Relaxed structures from a DFT study of these cases:
- bis(acetylacetonato)dicarbonylruthenium adsorbed on amorphous Ta2O5 with 4.7 OH per nm²
- the reaction O-H* + Ru(acac)2(CO)2 → O-Ru(acac)(CO)2* + Hacac (Ru(acac)2(CO)2 = bis(acetylacetonato)dicarbonylruthenium) on amorphous Ta2O5 with 4.7 OH per nm²
- the reaction Ru(acac)2(CO)2 → Ru(acac)(CO)2* + acac* (Ru(acac)2(CO)2 = bis(acetylacetonato)dicarbonylruthenium) on amorphous Ta2O5 with 4.7 OH per nm²

They can include metastable forms and reference structures, such as a clean host or a free molecule. Learned potentials proposed many of the starting structures, and made any amorphous part.

A slab (C7H18O70RuTa24), relaxed in r2SCAN+rVV10 with the first 49 atoms held:
120
Lattice="11.1278 0 0 -0.443 11.4116 0 0 0 35" pbc="T T F"
H 3.724 9.519 6
H 2.882 7.387 6.176
O 2.842 9.295 6.318
O 2.924 6.495 6.567
H 0.595 9.244 6.573
H 1.854 0.684 7.546
O 0.745 9.534 7.479
H 6.773 5.905 7.679
O 9.882 7.999 7.74
O 7.698 6.181 7.752
O 4.599 10.292 7.785
O 2.536 0.328 8.125
O 4.84 5.154 8.054
Ta 2.679 9.712 8.248
Ta 3.183 6.081 8.387
O 7.596 0.341 8.471
O 9.711 10.951 8.577
H 5.228 4.592 8.747
O 1.61 5.16 8.701
O 10.525 2.332 8.774
O 10.202 5.142 8.752
Ta 9.133 6.652 8.841
O 3.209 7.957 8.753
Ta 5.841 0.005 9.033
O 1.934 2.64 8.963
Ta 10.502 9.309 9.037
O 4.866 1.625 9.154
Ta 9.224 1.087 9.33
Ta 0.372 3.85 9.551
O 7.918 2.576 9.663
O 1.227 9.526 9.707
Ta 3.028 1.444 9.814
O 8.508 8.423 9.819
O 3.427 10.754 9.916
O -0.254 7.551 10.128
O 3.652 5.792 10.381
O 8.093 5.994 10.474
O 5.946 4.169 10.618
O 5.814 10.594 10.649
Ta 7.89 4.029 10.814
O 9.86 3.814 10.904
O 9.649 0.663 11.041
O 5.704 8.032 10.97
O 10.435 9.963 11.014
O 1.763 1.004 11.234
O 3.557 2.826 11.165
O 1.224 3.877 11.188
Ta 7.494 7.897 11.373
O 2.809 8.551 11.393
Ta 4.335 4.62 11.558
Ta 0.796 8.425 11.558
Ta 4.366 9.526 11.58
Ta -0.237 11.405 12.235
O 1.256 6.775 12.44
O -0.039 2.027 12.531
O 7.698 9.388 12.492
O 3.761 11.161 12.519
O 8.004 3.527 12.589
Ta 1.959 2.702 12.706
O 10.223 8.082 12.728
O 0.99 9.995 12.717
O 5.379 5.55 12.869
Ta 10.06 3.587 12.966
O 2.933 4.577 12.965
O 9.995 5.428 12.955
O 7.712 6.808 12.982
O 4.872 8.998 13.341
O 3.561 2.225 13.643
O 9.652 11.104 13.701
O 1.573 0.865 13.785
O 0.8 3.91 13.847
Ta 1.763 5.82 14.035
Ta 3.405 0.316 14.079
Ta 9.661 6.97 14.082
Ta 8.174 10.11 14.206
Ta 6.514 5.948 14.323
O 3.106 7.115 14.274
O 6.592 11.156 14.293
O 9.404 3.087 14.694
O 0.154 6.621 14.929
O 2.853 9.961 14.899
O 8.679 8.441 14.963
O 8.332 5.612 15.118
Ta 4.103 8.53 15.061
O 6.227 4.266 15.2
O 5.732 7.284 15.262
O 4.673 0.727 15.505
Ta 7.919 3.569 15.749
O 2.34 5.268 15.857
Ta 6.343 0.088 16.101
O 7.277 1.878 16.053
O 7.877 10.576 16.222
H 1.892 4.54 16.296
O 5.088 9.725 16.435
H 2.926 6.89 16.802
O 3.319 7.783 16.757
H 8.118 9.939 16.901
O 8.451 3.997 17.523
H 8.815 4.871 17.694
O 1.745 11.134 17.69
C 2.58 10.37 17.864
O 6.453 0.37 18.005
Ru 3.939 9.144 18.217
H 7.053 1.002 18.406
O 5.481 7.812 18.526
H 6.561 5.227 18.599
H 7.535 6.579 19.182
C 6.649 5.978 19.388
C 5.432 6.852 19.351
O 2.755 8.212 19.57
C 4.562 10.255 19.558
C 4.344 6.526 20.176
C 3.113 7.174 20.227
H 6.757 5.456 20.336
H 1.16 6.392 20.532
O 4.861 10.836 20.499
H 4.464 5.664 20.817
C 2.035 6.649 21.131
H 2.359 5.776 21.69
H 1.729 7.436 21.823

A slab (C12H26O72RuTa24), relaxed in r2SCAN+rVV10 with the first 49 atoms held:
135
Lattice="11.1278 0 0 -0.443 11.4116 0 0 0 35" pbc="T T F"
H 3.724 9.519 6
H 2.882 7.387 6.176
O 2.842 9.295 6.318
O 2.924 6.495 6.567
H 0.595 9.244 6.573
H 1.854 0.684 7.546
O 0.745 9.534 7.479
H 6.773 5.905 7.679
O 9.882 7.999 7.74
O 7.698 6.181 7.752
O 4.599 10.291 7.785
O 2.536 0.328 8.125
O 4.84 5.154 8.054
Ta 2.679 9.712 8.248
Ta 3.183 6.081 8.387
O 7.596 0.341 8.471
O 9.711 10.951 8.577
H 5.228 4.593 8.747
O 1.61 5.16 8.701
O 10.525 2.332 8.774
O 10.202 5.142 8.752
Ta 9.133 6.652 8.841
O 3.209 7.957 8.753
Ta 5.841 0.005 9.033
O 1.934 2.64 8.963
Ta 10.502 9.309 9.037
O 4.866 1.625 9.154
Ta 9.224 1.087 9.33
Ta 0.371 3.85 9.551
O 7.918 2.576 9.663
O 1.227 9.525 9.707
Ta 3.028 1.444 9.814
O 8.508 8.423 9.819
O 3.427 10.754 9.916
O -0.254 7.551 10.129
O 3.652 5.793 10.381
O 8.093 5.995 10.474
O 5.946 4.169 10.618
O 5.814 10.594 10.649
Ta 7.89 4.029 10.814
O 9.86 3.814 10.904
O 9.649 0.663 11.041
O 5.704 8.032 10.97
O 10.435 9.963 11.014
O 1.763 1.004 11.234
O 3.557 2.826 11.165
O 1.224 3.877 11.188
Ta 7.494 7.897 11.373
O 2.809 8.551 11.393
Ta 4.329 4.608 11.549
Ta 0.813 8.432 11.554
Ta 4.378 9.503 11.603
Ta 0.209 0.006 12.192
O 1.218 6.752 12.399
O 3.712 11.202 12.412
O -0.069 2.041 12.503
O 7.987 3.494 12.581
O 7.706 9.358 12.556
Ta 1.92 2.705 12.706
O 1.045 10.016 12.699
O 10.235 8.123 12.8
O 5.358 5.526 12.883
Ta 10.013 3.556 12.99
O 2.92 4.556 12.964
O 9.965 5.402 12.953
O 7.706 6.773 12.971
O 4.774 9.063 13.374
O 9.687 11.102 13.599
O 3.484 2.176 13.67
O 1.496 0.858 13.779
O 0.761 3.897 13.846
Ta 3.328 0.232 13.973
Ta 1.761 5.817 14.002
Ta 9.66 6.934 14.079
O 3.043 7.154 14.224
Ta 6.486 5.964 14.32
Ta 8.338 10.018 14.294
O 9.326 3.057 14.73
O 0.153 6.583 14.93
O 6.884 10.953 14.898
O 8.619 8.309 15.025
O 2.755 9.992 15.02
O 8.314 5.583 15.137
O 4.753 0.649 15.24
O 6.208 4.284 15.227
O 5.658 7.301 15.2
Ta 3.989 8.524 15.177
Ta 7.901 3.644 15.82
O 2.363 5.217 15.799
O 9.26 10.721 16.097
H 2.082 4.372 16.161
O 7.174 1.966 16.269
Ta 6.177 0.307 16.367
O 5.161 9.682 16.415
O 1.051 2.232 16.486
C 0.803 1.124 16.626
H 2.991 6.747 16.674
O 3.332 7.662 16.749
H 8.586 10.669 16.799
H 5.841 9.147 16.932
Ru -0.03 10.743 17.044
H 0.006 6.052 17.276
O 10.693 8.795 17.255
O 8.469 4.101 17.572
H 8.835 4.974 17.745
O 6.821 8.217 17.821
O 7.098 11.038 17.757
H 4.129 0.454 17.886
O 5.073 0.645 17.913
H 9.606 6.716 17.883
O 1.807 10.434 17.921
C 10.674 6.619 18.093
C 0.133 7.994 18.079
H 4.156 9.375 18.635
C 10.494 11.39 18.595
C 2.052 9.431 18.685
C 1.231 8.312 18.868
H 10.852 6.102 19.035
C 7.134 8.397 19.005
C 7.132 10.897 19.062
H 7.331 6.278 19.278
H 8.21 1.495 19.388
C 3.37 9.486 19.385
H 1.6 7.545 19.534
O 10.631 0.383 19.627
C 7.204 9.672 19.669
C 7.544 0.758 19.841
H 6.531 1.162 19.77
C 7.448 7.19 19.86
H 3.51 10.458 19.861
H 3.467 8.689 20.118
H 8.462 7.256 20.264
H 6.771 7.157 20.718
H 7.338 9.662 20.743
H 7.808 0.607 20.885

A slab (C12H26O72RuTa24), relaxed in r2SCAN+rVV10 with the first 49 atoms held:
135
Lattice="11.1278 0 0 -0.443 11.4116 0 0 0 35" pbc="T T F"
H 3.724 9.519 6
H 2.882 7.387 6.176
O 2.842 9.295 6.318
O 2.924 6.495 6.567
H 0.595 9.244 6.573
H 1.854 0.684 7.546
O 0.745 9.534 7.479
H 6.773 5.905 7.679
O 9.882 7.999 7.74
O 7.698 6.181 7.752
O 4.599 10.292 7.785
O 2.536 0.328 8.125
O 4.84 5.154 8.054
Ta 2.679 9.712 8.248
Ta 3.183 6.081 8.387
O 7.596 0.341 8.471
O 9.711 10.951 8.577
H 5.228 4.592 8.747
O 1.61 5.16 8.701
O 10.525 2.332 8.774
O 10.202 5.142 8.752
Ta 9.133 6.652 8.841
O 3.209 7.957 8.753
Ta 5.841 0.005 9.033
O 1.934 2.64 8.963
Ta 10.502 9.309 9.037
O 4.866 1.625 9.154
Ta 9.224 1.087 9.33
Ta 0.372 3.85 9.551
O 7.918 2.576 9.663
O 1.227 9.526 9.707
Ta 3.028 1.444 9.814
O 8.508 8.423 9.819
O 3.427 10.754 9.916
O -0.254 7.551 10.129
O 3.652 5.792 10.381
O 8.093 5.994 10.474
O 5.946 4.169 10.618
O 5.814 10.594 10.649
Ta 7.89 4.029 10.814
O 9.86 3.814 10.904
O 9.649 0.663 11.041
O 5.704 8.032 10.97
O 10.435 9.963 11.014
O 1.763 1.004 11.234
O 3.557 2.826 11.165
O 1.224 3.877 11.188
Ta 7.494 7.897 11.373
O 2.809 8.551 11.393
Ta 4.33 4.606 11.542
Ta 0.804 8.449 11.566
Ta 4.359 9.531 11.59
Ta 0.23 0.019 12.19
O 3.676 11.272 12.337
O 1.18 6.767 12.42
O -0.037 2.059 12.494
O 7.995 3.487 12.58
O 7.742 9.335 12.57
Ta 1.937 2.705 12.715
O 1.022 9.996 12.716
O 9.979 5.398 12.893
O 5.357 5.506 12.884
O 10.179 8.209 12.921
Ta 10.024 3.545 12.987
O 2.928 4.575 12.963
O 7.697 6.747 12.951
O 4.676 9.193 13.411
O 9.666 11.278 13.563
O 1.591 0.876 13.713
O 3.527 2.215 13.763
O 0.782 3.902 13.838
Ta 3.476 0.294 13.981
Ta 1.773 5.832 14.012
Ta 9.674 6.849 14.095
Ta 8.631 9.856 14.241
Ta 6.478 5.969 14.307
O 2.933 7.293 14.256
O 9.363 3.084 14.734
O 5.091 0.5 15.021
O 0.152 6.467 14.967
O 8.317 5.551 15.094
O 5.584 7.313 15.104
O 8.596 8.137 15.092
O 7.327 10.804 15.086
O 6.217 4.281 15.242
Ta 3.957 8.596 15.211
O 2.634 10.109 15.193
O 10.324 9.9 15.548
O 2.52 5.22 15.748
Ta 7.914 3.652 15.819
H 2.524 4.295 16.011
H 10.227 9.068 16.033
Ta 6.41 0.219 16.343
O 7.31 1.925 16.255
C 1.351 0.956 16.395
O 1.341 2.103 16.404
O 5.239 9.653 16.391
H 3.174 6.701 16.646
Ru 0.881 10.52 16.706
O 3.458 7.632 16.771
H 5.87 9.071 16.939
O 0.708 8.524 17.114
O 8.429 4.198 17.562
H 1.097 5.971 17.572
H 8.496 5.14 17.75
O 5.217 0.682 17.757
O 6.758 8.103 17.798
O 7.199 10.925 17.786
H 4.332 0.286 17.86
O 2.459 10.624 18.026
C -0.253 10.929 18.061
H 10.691 6.495 18.229
C 1.072 7.985 18.208
C 0.644 6.563 18.374
C 7.118 8.257 18.976
C 2.567 9.796 19.009
O 10.218 11.216 18.956
C 7.243 10.754 19.07
C 1.847 8.618 19.187
H 6.995 6.146 19.329
H 0.92 6.154 19.342
H 8.507 1.265 19.468
H 4.608 9.93 19.562
H 8.562 6.879 19.746
C 7.241 9.511 19.661
H 6.787 1.105 19.774
C 7.476 7.019 19.768
C 7.75 0.596 19.88
C 3.629 10.152 19.999
H 2.072 8.047 20.076
H 3.611 11.221 20.214
H 7.399 9.477 20.731
H 7.193 7.109 20.817
H 7.953 0.403 20.931
H 3.524 9.579 20.917

A slab (C7H18O70RuTa24), relaxed in r2SCAN+rVV10 with the first 49 atoms held:
120
Lattice="11.1278 0 0 -0.443 11.4116 0 0 0 35" pbc="T T F"
H 3.724 9.519 6
H 2.882 7.387 6.176
O 2.842 9.295 6.318
O 2.924 6.495 6.567
H 0.595 9.244 6.573
H 1.854 0.684 7.546
O 0.745 9.534 7.479
H 6.773 5.905 7.679
O 9.882 7.999 7.74
O 7.698 6.181 7.752
O 4.599 10.291 7.785
O 2.536 0.328 8.125
O 4.84 5.154 8.054
Ta 2.679 9.712 8.248
Ta 3.183 6.081 8.387
O 7.596 0.341 8.471
O 9.711 10.951 8.577
H 5.228 4.593 8.747
O 1.61 5.16 8.701
O 10.525 2.332 8.774
O 10.202 5.142 8.752
Ta 9.133 6.652 8.841
O 3.209 7.957 8.753
Ta 5.841 0.005 9.033
O 1.934 2.64 8.963
Ta 10.502 9.309 9.037
O 4.866 1.625 9.154
Ta 9.224 1.087 9.33
Ta 0.371 3.85 9.551
O 7.918 2.576 9.663
O 1.227 9.525 9.707
Ta 3.028 1.444 9.814
O 8.508 8.423 9.819
O 3.427 10.754 9.916
O -0.254 7.551 10.129
O 3.652 5.793 10.381
O 8.093 5.995 10.474
O 5.946 4.169 10.618
O 5.814 10.594 10.649
Ta 7.89 4.029 10.814
O 9.86 3.814 10.904
O 9.649 0.663 11.041
O 5.704 8.032 10.97
O 10.435 9.963 11.014
O 1.763 1.004 11.234
O 3.557 2.826 11.165
O 1.224 3.877 11.188
Ta 7.494 7.897 11.373
O 2.809 8.551 11.393
Ta 4.328 4.609 11.549
Ta 0.808 8.43 11.541
Ta 4.377 9.519 11.608
Ta -0.2 11.405 12.219
O 1.203 6.759 12.393
O 7.679 9.397 12.481
O 3.776 11.215 12.508
O -0.035 2.031 12.56
O 8.011 3.507 12.586
Ta 1.958 2.716 12.722
O 10.169 8.084 12.684
O 0.963 9.966 12.749
O 5.38 5.5 12.884
Ta 10.044 3.584 12.974
O 2.922 4.603 12.951
O 9.954 5.426 12.995
O 7.687 6.832 13.016
O 4.828 9.005 13.335
O 3.58 2.304 13.689
O 9.673 11.179 13.687
O 1.649 0.876 13.757
O 0.791 3.927 13.837
Ta 1.755 5.849 14
O 7.104 0.021 14.133
Ta 3.513 0.392 14.089
Ta 9.649 7.011 14.064
Ta 8.126 10.285 14.128
O 3.072 7.157 14.186
Ta 6.478 5.947 14.331
O 9.403 3.168 14.752
O 0.147 6.685 14.894
O 8.706 8.543 14.979
O 2.889 10.066 14.971
Ta 3.99 8.545 15.128
O 8.329 5.692 15.175
O 6.286 4.277 15.272
O 5.614 7.22 15.254
O 4.862 0.764 15.462
O 2.298 5.324 15.832
Ta 8.02 3.773 15.87
Ta 6.587 0.312 16.072
O 5.409 9.679 16.1
O 7.905 10.664 16.091
O 7.403 2.027 16.275
H 1.749 4.734 16.357
H 6.097 9.09 16.474
O 0.49 10.801 16.477
C 10.681 10.157 16.588
H 2.897 6.901 16.696
O 3.277 7.804 16.74
Ru 9.124 9.195 16.955
O 7.369 8.196 17.404
O 8.516 4.273 17.632
C 10.154 7.796 17.61
O 6.358 0.149 17.975
O 10.783 6.941 18.04
H 4.987 7.278 18.122
H 6.229 6.052 18.315
H 8.6 3.651 18.359
H 5.536 10.806 18.431
C 6.923 8.027 18.596
C 5.855 6.993 18.726
O 9.056 10.135 18.757
C 7.332 8.769 19.704
C 8.258 9.823 19.697
H 5.547 6.848 19.759
H 6.824 8.574 20.638
H 8.185 0.211 20.67
C 8.337 10.731 20.887
H 9.367 11.048 21.049
H 7.938 10.262 21.784

A slab (C12H26O72RuTa24), relaxed in r2SCAN+rVV10 with the first 49 atoms held:
135
Lattice="11.1278 0 0 -0.443 11.4116 0 0 0 35" pbc="T T F"
H 3.724 9.519 6
H 2.882 7.387 6.176
O 2.842 9.295 6.318
O 2.924 6.495 6.567
H 0.595 9.244 6.573
H 1.854 0.684 7.546
O 0.745 9.534 7.479
H 6.773 5.905 7.679
O 9.882 7.999 7.74
O 7.698 6.181 7.752
O 4.599 10.292 7.785
O 2.536 0.328 8.125
O 4.84 5.154 8.054
Ta 2.679 9.712 8.248
Ta 3.183 6.081 8.387
O 7.596 0.341 8.471
O 9.711 10.951 8.577
H 5.228 4.592 8.747
O 1.61 5.16 8.701
O 10.525 2.332 8.774
O 10.202 5.142 8.752
Ta 9.133 6.652 8.841
O 3.209 7.957 8.753
Ta 5.841 0.005 9.033
O 1.934 2.64 8.963
Ta 10.502 9.309 9.037
O 4.866 1.625 9.154
Ta 9.224 1.087 9.33
Ta 0.372 3.85 9.551
O 7.918 2.576 9.663
O 1.227 9.526 9.707
Ta 3.028 1.444 9.814
O 8.508 8.423 9.819
O 3.427 10.754 9.916
O -0.254 7.551 10.128
O 3.652 5.792 10.381
O 8.093 5.994 10.474
O 5.946 4.169 10.618
O 5.814 10.594 10.649
Ta 7.89 4.029 10.814
O 9.86 3.814 10.904
O 9.649 0.663 11.041
O 5.704 8.032 10.97
O 10.435 9.963 11.014
O 1.763 1.004 11.234
O 3.557 2.826 11.165
O 1.224 3.877 11.188
Ta 7.494 7.897 11.373
O 2.809 8.551 11.393
Ta 0.807 8.431 11.54
Ta 4.33 4.616 11.552
Ta 4.378 9.511 11.613
Ta -0.213 11.401 12.225
O 1.219 6.754 12.387
O 7.685 9.412 12.461
O 3.781 11.195 12.53
O -0.035 2.026 12.568
O 8.016 3.506 12.589
Ta 1.962 2.71 12.714
O 10.196 8.09 12.694
O 0.98 9.975 12.734
O 2.925 4.587 12.949
O 5.365 5.537 12.88
Ta 10.045 3.588 12.979
O 9.973 5.427 12.985
O 7.688 6.822 12.986
O 4.818 8.98 13.348
O 3.585 2.281 13.68
O 9.687 11.11 13.697
O 1.64 0.867 13.778
O 0.805 3.918 13.843
Ta 1.739 5.838 13.99
Ta 3.493 0.38 14.099
Ta 9.647 7.013 14.069
O 3.081 7.125 14.191
Ta 8.168 10.163 14.161
O 6.67 11.304 14.243
Ta 6.476 5.978 14.324
O 9.435 3.193 14.766
O 0.155 6.686 14.9
O 8.631 8.472 14.923
O 2.87 10.047 14.994
O 8.32 5.695 15.127
Ta 3.978 8.525 15.132
O 6.279 4.307 15.24
O 5.632 7.231 15.314
O 4.79 0.76 15.53
H -0.129 9.467 15.738
O 2.328 5.289 15.825
Ta 8.015 3.786 15.851
Ta 6.535 0.329 16.086
O 7.348 2.04 16.158
O 5.359 9.67 16.164
O 7.938 10.663 16.17
H 1.827 4.603 16.274
H 6.027 9.085 16.547
H 2.898 6.845 16.643
O 3.217 7.771 16.725
C -0.178 9.83 16.769
H 10.398 10.768 16.777
H 8.286 10.083 16.886
H 0.856 9.996 17.073
H 5.008 5.126 17.192
O 8.541 4.279 17.577
H 1.007 7.746 17.693
C 10.316 8.801 17.659
O 9.061 8.926 17.928
O 6.501 0.172 17.97
H 8.197 5.09 18.017
C 0.005 7.761 18.103
C 5.307 5.064 18.243
H 6.013 4.241 18.352
H 0.028 4.646 18.539
H 1.486 5.666 18.514
O 7.176 6.516 18.498
H 3.98 10.057 18.511
H 6.336 10.879 18.578
C 5.912 6.362 18.674
H 4.409 4.852 18.821
C 10.76 6.685 18.908
C 0.533 5.492 19.011
C 5.057 7.335 19.198
H 4.013 7.067 19.261
C 5.35 8.688 19.362
O 6.533 9.202 19.36
C 4.215 9.652 19.499
O 9.69 6.589 19.601
Ru 8.207 7.984 19.62
H 3.325 9.151 19.874
H 0.69 5.23 20.058
H 4.489 10.484 20.145
C 9.132 9.219 20.638
C 7.533 7.246 21.181
O 9.699 9.982 21.279
O 7.168 6.805 22.173
